Relaxed structures from a DFT study of B at the coincidence interface of Ir(111) with Ti-terminated TiN(111)

They can include metastable forms and reference structures, such as a clean host or a free molecule. Learned potentials proposed many of the starting structures, and made any amorphous part.

A slab (BIr96N39Ti52, net moment 8.3 μB), relaxed in r2SCAN with the first 42 atoms held:
188
Lattice="10.8748 0 0 -5.4374 9.4178 0 0 0 33.45" pbc="T T F"
N 9.21 0.513 12.511
N 1.273 1.18 12.511
N 4.221 1.892 12.548
N 7.12 2.71 12.548
N -0.82 3.412 12.482
N 2.065 4.091 12.491
N 4.962 4.812 12.548
N -2.931 5.579 12.491
N -0.003 6.277 12.458
N 2.887 7.002 12.482
N 5.82 7.72 12.511
N -2.076 8.417 12.482
N 0.857 9.162 12.491
Ti 2.953 0.66 13.664
Ti 5.983 1.402 13.664
Ti 8.821 2.228 13.664
Ti 0.802 2.857 13.676
Ti 3.657 3.531 13.664
Ti 6.663 4.481 13.664
Ti -1.256 5.127 13.667
Ti 1.619 5.767 13.667
Ti 4.529 6.525 13.664
Ti -3.367 7.29 13.676
Ti -0.372 7.937 13.667
Ti 2.556 8.684 13.676
Ti 5.435 9.417 13.651
Ir -0.034 1.551 15.805
Ir -1.351 3.859 15.848
Ir -0.003 6.277 15.814
Ir 2.764 6.319 15.848
Ir 4.106 8.614 15.805
Ir -4.081 8.667 15.805
Ir -1.423 8.653 15.848
Ir 8.103 1.493 15.865
Ir 2.675 1.649 15.865
Ir 1.406 3.979 15.853
Ir -2.698 6.206 15.853
Ir 5.525 6.271 15.865
Ir 1.283 8.647 15.853
Ir 5.364 1.596 15.988
Ir 6.804 3.847 15.988
Ir 4.135 3.97 15.988
Ti 2.924 0.724 6.503
Ti 5.852 1.449 6.508
Ti 8.778 2.172 6.503
Ti 0.834 2.896 6.502
Ti 3.762 3.621 6.509
Ti 6.687 4.344 6.508
Ti -1.259 5.067 6.503
Ti 1.672 5.795 6.503
Ti 4.598 6.518 6.503
Ti -3.351 7.243 6.502
Ti -0.424 7.97 6.503
Ti 2.506 8.693 6.502
Ti 5.434 9.417 6.5
N 4.599 0.241 7.615
N 7.526 0.969 7.615
N -0.42 1.69 7.61
N 2.51 2.411 7.614
N 5.434 3.138 7.619
N 8.36 3.863 7.615
N 0.416 4.585 7.61
N 3.343 5.31 7.615
N 6.267 6.034 7.615
N -1.678 6.76 7.61
N 1.252 7.486 7.61
N 4.178 8.21 7.61
N -3.768 8.931 7.61
Ti 9.199 0.485 8.817
Ti 1.255 1.204 8.817
Ti 4.184 1.93 8.829
Ti 7.106 2.66 8.829
Ti -0.843 3.381 8.82
Ti 2.087 4.098 8.818
Ti 5.013 4.824 8.829
Ti -2.935 5.556 8.818
Ti -0.003 6.277 8.812
Ti 2.925 6.998 8.82
Ti 5.85 7.725 8.817
Ti -2.091 8.452 8.82
Ti 0.839 9.177 8.818
N 2.929 0.716 10.066
N 5.856 1.452 10.076
N 8.783 2.179 10.066
N 0.84 2.892 10.06
N 3.763 3.615 10.076
N 6.683 4.346 10.075
N -1.259 5.07 10.054
N 1.67 5.793 10.054
N 4.589 6.518 10.066
N -3.356 7.239 10.06
N -0.421 7.968 10.054
N 2.506 8.7 10.06
N 5.434 9.416 10.063
Ti 4.613 0.233 11.319
Ti 7.543 0.977 11.312
Ti -0.409 1.695 11.296
Ti 2.509 2.392 11.312
Ti 8.36 3.878 11.318
Ti 0.423 4.585 11.309
Ti 3.329 5.301 11.319
Ti 6.251 6.044 11.312
Ti -1.68 6.754 11.309
Ti 1.249 7.492 11.309
Ti 4.168 8.217 11.297
Ti -3.768 8.919 11.296
Ti 5.434 3.137 11.352
Ir 1.344 0.802 18.115
Ir 9.502 0.762 18.114
Ir 0.007 3.152 18.118
Ir 2.713 3.184 18.149
Ir -1.342 5.479 18.135
Ir 1.358 5.518 18.139
Ir -2.712 7.832 18.117
Ir -0.022 7.835 18.139
Ir 2.697 7.846 18.122
Ir 5.457 7.848 18.114
Ir 4.034 0.781 18.155
Ir 6.757 0.759 18.152
Ir 5.436 3.138 18.193
Ir 8.176 3.103 18.154
Ir 4.094 5.529 18.156
Ir 6.834 5.471 18.15
Ir 8.155 0.005 20.343
Ir -1.349 2.341 20.343
Ir 1.36 2.353 20.341
Ir 0.004 4.699 20.344
Ir -1.375 7.053 20.344
Ir 4.088 7.076 20.345
Ir 6.796 7.059 20.341
Ir -2.738 9.412 20.344
Ir 5.436 9.416 20.332
Ir 5.414 0.001 20.354
Ir 6.797 2.347 20.365
Ir 4.067 2.355 20.362
Ir 2.728 4.719 20.353
Ir 5.446 4.711 20.365
Ir 8.164 4.691 20.355
Ir 1.355 7.071 20.354
Ir 0.005 6.281 22.547
Ir -0.001 1.565 22.576
Ir 2.714 1.566 22.578
Ir 5.435 1.565 22.582
Ir 8.159 1.565 22.581
Ir -1.358 3.92 22.574
Ir 1.358 3.921 22.569
Ir 4.074 3.924 22.582
Ir 6.798 3.922 22.586
Ir -2.721 6.277 22.574
Ir 2.71 6.284 22.554
Ir 5.435 6.281 22.581
Ir -4.083 8.63 22.577
Ir -1.364 8.63 22.57
Ir 1.359 8.624 22.554
Ir 4.079 8.633 22.576
Ir 1.358 0.782 24.774
Ir 4.082 0.785 24.784
Ir 6.795 0.777 24.761
Ir 9.509 0.787 24.788
Ir -0.006 3.141 24.783
Ir 2.724 3.141 24.784
Ir 5.446 3.143 24.796
Ir 8.147 3.142 24.796
Ir -1.354 5.492 24.758
Ir 1.358 5.495 24.776
Ir 4.073 5.496 24.761
Ir 6.796 5.481 24.795
Ir -2.721 7.836 24.784
Ir -0.002 7.844 24.776
Ir 2.714 7.846 24.779
Ir 5.436 7.838 24.788
Ir 5.441 -0.001 26.945
Ir 8.149 0.001 26.948
Ir -0.003 4.709 26.944
Ir 2.722 4.713 26.945
Ir -1.36 7.055 26.944
Ir 1.357 7.063 26.947
Ir 4.074 7.056 26.948
Ir -2.718 9.413 26.949
Ir -1.319 2.329 26.957
Ir 4.039 2.331 26.956
Ir 1.361 2.354 26.95
Ir -4.081 7.104 26.957
Ir 5.435 9.415 26.952
Ir 6.796 2.287 27.061
Ir -2.66 4.738 27.058
Ir 5.379 4.74 27.063
B 6.797 3.922 28.225

A slab (BIr96N39Ti52, net moment 6.3 μB), relaxed in r2SCAN with the first 42 atoms held:
188
Lattice="10.8748 0 0 -5.4374 9.4178 0 0 0 33.45" pbc="T T F"
N 9.21 0.513 12.511
N 1.273 1.18 12.511
N 4.221 1.892 12.548
N 7.12 2.71 12.548
N -0.82 3.412 12.482
N 2.065 4.091 12.491
N 4.962 4.812 12.548
N -2.931 5.579 12.491
N -0.003 6.277 12.458
N 2.887 7.002 12.482
N 5.82 7.72 12.511
N -2.076 8.417 12.482
N 0.857 9.162 12.491
Ti 2.953 0.66 13.664
Ti 5.983 1.402 13.664
Ti 8.821 2.228 13.664
Ti 0.802 2.857 13.676
Ti 3.657 3.531 13.664
Ti 6.663 4.481 13.664
Ti -1.256 5.127 13.667
Ti 1.619 5.767 13.667
Ti 4.529 6.525 13.664
Ti -3.367 7.29 13.676
Ti -0.372 7.937 13.667
Ti 2.556 8.684 13.676
Ti 5.435 9.417 13.651
Ir -0.034 1.551 15.805
Ir -1.351 3.859 15.848
Ir -0.003 6.277 15.814
Ir 2.764 6.319 15.848
Ir 4.106 8.614 15.805
Ir -4.081 8.667 15.805
Ir -1.423 8.653 15.848
Ir 8.103 1.493 15.865
Ir 2.675 1.649 15.865
Ir 1.406 3.979 15.853
Ir -2.698 6.206 15.853
Ir 5.525 6.271 15.865
Ir 1.283 8.647 15.853
Ir 5.364 1.596 15.988
Ir 6.804 3.847 15.988
Ir 4.135 3.97 15.988
B -0.003 6.277 5.15
Ti 2.919 0.72 6.503
Ti 5.851 1.437 6.51
Ti 8.786 2.168 6.503
Ti 0.828 2.908 6.489
Ti 3.753 3.626 6.51
Ti 6.698 4.349 6.51
Ti -1.217 5.107 6.467
Ti 1.617 5.811 6.467
Ti 4.597 6.525 6.503
Ti -3.337 7.242 6.489
Ti -0.409 7.913 6.467
Ti 2.498 8.682 6.489
Ti 5.433 9.416 6.494
N 4.591 0.256 7.608
N 7.528 0.963 7.606
N -0.417 1.69 7.603
N 2.504 2.412 7.606
N 5.434 3.138 7.611
N 8.352 3.849 7.608
N 0.415 4.588 7.627
N 3.36 5.309 7.607
N 6.271 6.038 7.606
N -1.676 6.759 7.627
N 1.251 7.484 7.627
N 4.177 8.213 7.603
N -3.769 8.929 7.603
Ti 9.196 0.484 8.814
Ti 1.255 1.207 8.814
Ti 4.179 1.94 8.827
Ti 7.1 2.65 8.827
Ti -0.855 3.377 8.818
Ti 2.097 4.102 8.818
Ti 5.024 4.824 8.827
Ti -2.937 5.546 8.818
Ti 2.935 6.99 8.818
Ti 5.852 7.723 8.813
Ti -2.089 8.465 8.818
Ti 0.831 9.184 8.818
Ti -0.003 6.277 8.855
N 2.928 0.718 10.064
N 5.854 1.451 10.074
N 8.783 2.177 10.064
N 0.839 2.895 10.055
N 3.764 3.618 10.074
N 6.685 4.345 10.074
N -1.261 5.067 10.056
N 1.673 5.792 10.056
N 4.592 6.518 10.064
N -3.353 7.239 10.055
N -0.422 7.971 10.056
N 2.504 8.697 10.055
N 5.434 9.416 10.061
Ti 4.614 0.231 11.313
Ti 7.546 0.977 11.311
Ti -0.407 1.694 11.296
Ti 2.507 2.389 11.311
Ti 5.434 3.138 11.35
Ti 8.362 3.881 11.313
Ti 0.423 4.583 11.309
Ti 3.327 5.302 11.313
Ti 6.249 6.046 11.311
Ti -1.683 6.755 11.31
Ti 1.251 7.493 11.309
Ti 4.168 8.219 11.296
Ti -3.77 8.918 11.296
Ir 1.344 0.803 18.116
Ir 9.502 0.763 18.116
Ir 0.006 3.152 18.119
Ir -1.343 5.479 18.135
Ir 1.357 5.517 18.135
Ir -2.714 7.833 18.119
Ir -0.025 7.837 18.136
Ir 2.699 7.848 18.119
Ir 5.457 7.848 18.116
Ir 4.033 0.783 18.156
Ir 6.756 0.759 18.152
Ir 5.434 3.138 18.194
Ir 8.176 3.102 18.156
Ir 2.713 3.183 18.151
Ir 4.094 5.53 18.156
Ir 6.833 5.472 18.152
Ir 8.152 0 20.344
Ir -1.349 2.342 20.346
Ir 1.36 2.354 20.343
Ir 0.008 4.705 20.345
Ir -1.369 7.055 20.345
Ir 1.354 7.072 20.345
Ir 4.08 7.079 20.346
Ir 6.795 7.06 20.343
Ir -2.737 9.412 20.346
Ir 5.435 9.417 20.334
Ir 6.797 2.344 20.364
Ir 4.067 2.356 20.364
Ir -2.708 4.693 20.354
Ir 2.723 4.726 20.354
Ir 5.442 4.714 20.364
Ir -0.021 9.413 20.354
Ir -0.001 1.566 22.577
Ir 2.713 1.566 22.578
Ir 5.435 1.566 22.578
Ir 8.158 1.566 22.578
Ir -1.359 3.921 22.571
Ir 1.357 3.922 22.57
Ir 4.074 3.925 22.578
Ir 6.797 3.923 22.578
Ir -2.721 6.278 22.571
Ir -0.002 6.277 22.565
Ir 2.717 6.28 22.571
Ir 5.435 6.282 22.578
Ir -4.083 8.632 22.577
Ir -1.365 8.631 22.571
Ir 1.358 8.632 22.571
Ir 4.077 8.634 22.577
Ir 1.357 0.782 24.787
Ir 4.075 0.782 24.783
Ir 6.795 0.783 24.783
Ir 9.515 0.783 24.787
Ir 0 3.138 24.783
Ir 2.716 3.139 24.783
Ir 5.436 3.138 24.784
Ir 8.157 3.137 24.783
Ir -1.359 5.491 24.78
Ir 1.357 5.495 24.78
Ir 4.076 5.495 24.784
Ir 6.796 5.493 24.783
Ir -2.721 7.845 24.783
Ir -0.004 7.846 24.78
Ir 2.715 7.848 24.783
Ir 5.435 7.848 24.787
Ir 8.154 0.001 26.956
Ir -1.359 2.353 26.956
Ir 1.361 2.353 26.956
Ir 4.077 2.352 26.955
Ir 6.795 2.353 26.955
Ir 0.001 4.707 26.953
Ir 2.718 4.708 26.953
Ir 5.436 4.707 26.955
Ir 8.156 4.706 26.953
Ir -1.361 7.06 26.952
Ir 1.358 7.063 26.952
Ir 4.076 7.063 26.956
Ir 6.794 7.06 26.956
Ir -2.72 9.415 26.956
Ir -0.003 9.416 26.953
Ir 5.436 9.417 26.959

A slab (BIr96N39Ti52, net moment 6.5 μB), relaxed in r2SCAN with the first 42 atoms held:
188
Lattice="10.8748 0 0 -5.4374 9.4178 0 0 0 33.45" pbc="T T F"
N 9.21 0.513 12.511
N 1.273 1.18 12.511
N 4.221 1.892 12.548
N 7.12 2.71 12.548
N -0.82 3.412 12.482
N 2.065 4.091 12.491
N 4.962 4.812 12.548
N -2.931 5.579 12.491
N -0.003 6.277 12.458
N 2.887 7.002 12.482
N 5.82 7.72 12.511
N -2.076 8.417 12.482
N 0.857 9.162 12.491
Ti 2.953 0.66 13.664
Ti 5.983 1.402 13.664
Ti 8.821 2.228 13.664
Ti 0.802 2.857 13.676
Ti 3.657 3.531 13.664
Ti 6.663 4.481 13.664
Ti -1.256 5.127 13.667
Ti 1.619 5.767 13.667
Ti 4.529 6.525 13.664
Ti -3.367 7.29 13.676
Ti -0.372 7.937 13.667
Ti 2.556 8.684 13.676
Ti 5.435 9.417 13.651
Ir -0.034 1.551 15.805
Ir -1.351 3.859 15.848
Ir -0.003 6.277 15.814
Ir 2.764 6.319 15.848
Ir 4.106 8.614 15.805
Ir -4.081 8.667 15.805
Ir -1.423 8.653 15.848
Ir 8.103 1.493 15.865
Ir 2.675 1.649 15.865
Ir 1.406 3.979 15.853
Ir -2.698 6.206 15.853
Ir 5.525 6.271 15.865
Ir 1.283 8.647 15.853
Ir 5.364 1.596 15.988
Ir 6.804 3.847 15.988
Ir 4.135 3.97 15.988
B 8.358 3.863 5.133
Ti 2.925 0.724 6.488
Ti 5.859 1.456 6.507
Ti 8.77 2.211 6.496
Ti 0.824 2.898 6.501
Ti 3.759 3.622 6.501
Ti 6.727 4.332 6.503
Ti -1.29 5.038 6.498
Ti 1.673 5.797 6.5
Ti 4.596 6.517 6.501
Ti -3.348 7.234 6.5
Ti -0.421 7.972 6.496
Ti 2.508 8.692 6.499
Ti 5.433 9.414 6.492
N 4.601 0.243 7.602
N 7.512 0.966 7.609
N -0.405 1.692 7.603
N 2.507 2.412 7.601
N 5.43 3.124 7.612
N 0.426 4.574 7.604
N 3.344 5.309 7.611
N 6.272 6.047 7.608
N -1.688 6.77 7.603
N 1.252 7.486 7.606
N 4.178 8.211 7.606
N -3.768 8.929 7.596
N 8.36 3.862 7.722
Ti 9.198 0.492 8.803
Ti 1.257 1.204 8.809
Ti 4.183 1.928 8.821
Ti 7.101 2.654 8.846
Ti -0.836 3.38 8.837
Ti 2.09 4.097 8.813
Ti 5.02 4.822 8.815
Ti -2.939 5.563 8.835
Ti -0.009 6.272 8.798
Ti 2.925 6.998 8.816
Ti 5.85 7.728 8.812
Ti -2.092 8.455 8.811
Ti 0.836 9.175 8.813
N 10.871 -0.001 10.061
N 2.929 0.716 10.066
N 5.852 1.449 10.077
N 8.784 2.177 10.073
N 0.845 2.889 10.061
N 3.764 3.615 10.074
N 6.681 4.347 10.082
N -1.257 5.071 10.061
N 1.67 5.792 10.051
N 4.59 6.518 10.063
N -3.356 7.244 10.061
N -0.422 7.967 10.052
N 2.506 8.7 10.057
Ti 4.614 0.234 11.315
Ti 7.544 0.974 11.312
Ti -0.41 1.691 11.296
Ti 2.508 2.392 11.308
Ti 8.361 3.879 11.323
Ti 0.425 4.588 11.309
Ti 3.331 5.301 11.314
Ti 6.247 6.044 11.312
Ti -1.677 6.754 11.309
Ti 1.248 7.49 11.305
Ti 4.167 8.218 11.293
Ti -3.767 8.918 11.293
Ti 5.433 3.14 11.352
Ir 1.344 0.803 18.115
Ir 9.502 0.763 18.116
Ir 0.006 3.152 18.119
Ir -1.343 5.479 18.135
Ir 1.357 5.517 18.135
Ir -2.714 7.833 18.119
Ir -0.025 7.837 18.136
Ir 2.699 7.848 18.119
Ir 5.457 7.848 18.115
Ir 4.033 0.782 18.155
Ir 6.756 0.759 18.151
Ir 5.434 3.138 18.193
Ir 8.176 3.102 18.155
Ir 2.713 3.184 18.151
Ir 4.094 5.53 18.155
Ir 6.833 5.472 18.151
Ir 8.152 0 20.343
Ir -1.349 2.341 20.345
Ir 1.36 2.354 20.343
Ir 0.008 4.705 20.344
Ir -1.369 7.055 20.344
Ir 1.354 7.072 20.345
Ir 4.08 7.079 20.345
Ir 6.795 7.06 20.343
Ir -2.737 9.411 20.345
Ir 5.435 9.416 20.334
Ir 6.797 2.344 20.364
Ir 4.067 2.356 20.364
Ir -2.708 4.693 20.354
Ir 2.723 4.726 20.354
Ir 5.442 4.714 20.364
Ir -0.021 9.413 20.354
Ir -0.001 1.566 22.577
Ir 2.712 1.565 22.578
Ir 5.434 1.566 22.578
Ir 8.158 1.566 22.578
Ir -1.359 3.921 22.57
Ir 1.357 3.922 22.57
Ir 4.074 3.924 22.578
Ir 6.797 3.923 22.578
Ir -2.721 6.277 22.57
Ir -0.003 6.277 22.564
Ir 2.717 6.28 22.571
Ir 5.435 6.282 22.578
Ir -4.083 8.632 22.577
Ir -1.365 8.63 22.571
Ir 1.358 8.632 22.57
Ir 4.077 8.634 22.577
Ir 1.357 0.782 24.786
Ir 4.075 0.782 24.783
Ir 6.795 0.782 24.783
Ir 9.515 0.783 24.787
Ir 0 3.138 24.782
Ir 2.716 3.139 24.782
Ir 5.436 3.138 24.784
Ir 8.157 3.137 24.783
Ir -1.359 5.491 24.779
Ir 1.357 5.494 24.779
Ir 4.076 5.495 24.783
Ir 6.796 5.492 24.782
Ir -2.721 7.845 24.782
Ir -0.004 7.846 24.779
Ir 2.715 7.848 24.783
Ir 5.435 7.848 24.787
Ir 8.154 0.001 26.956
Ir -1.359 2.353 26.955
Ir 1.361 2.352 26.956
Ir 4.077 2.352 26.954
Ir 6.795 2.353 26.954
Ir 0.001 4.707 26.952
Ir 2.718 4.708 26.953
Ir 5.436 4.707 26.954
Ir 8.155 4.706 26.953
Ir -1.361 7.06 26.952
Ir 1.357 7.063 26.952
Ir 4.076 7.063 26.956
Ir 6.794 7.06 26.956
Ir -2.72 9.415 26.956
Ir -0.003 9.416 26.953
Ir 5.436 9.416 26.958
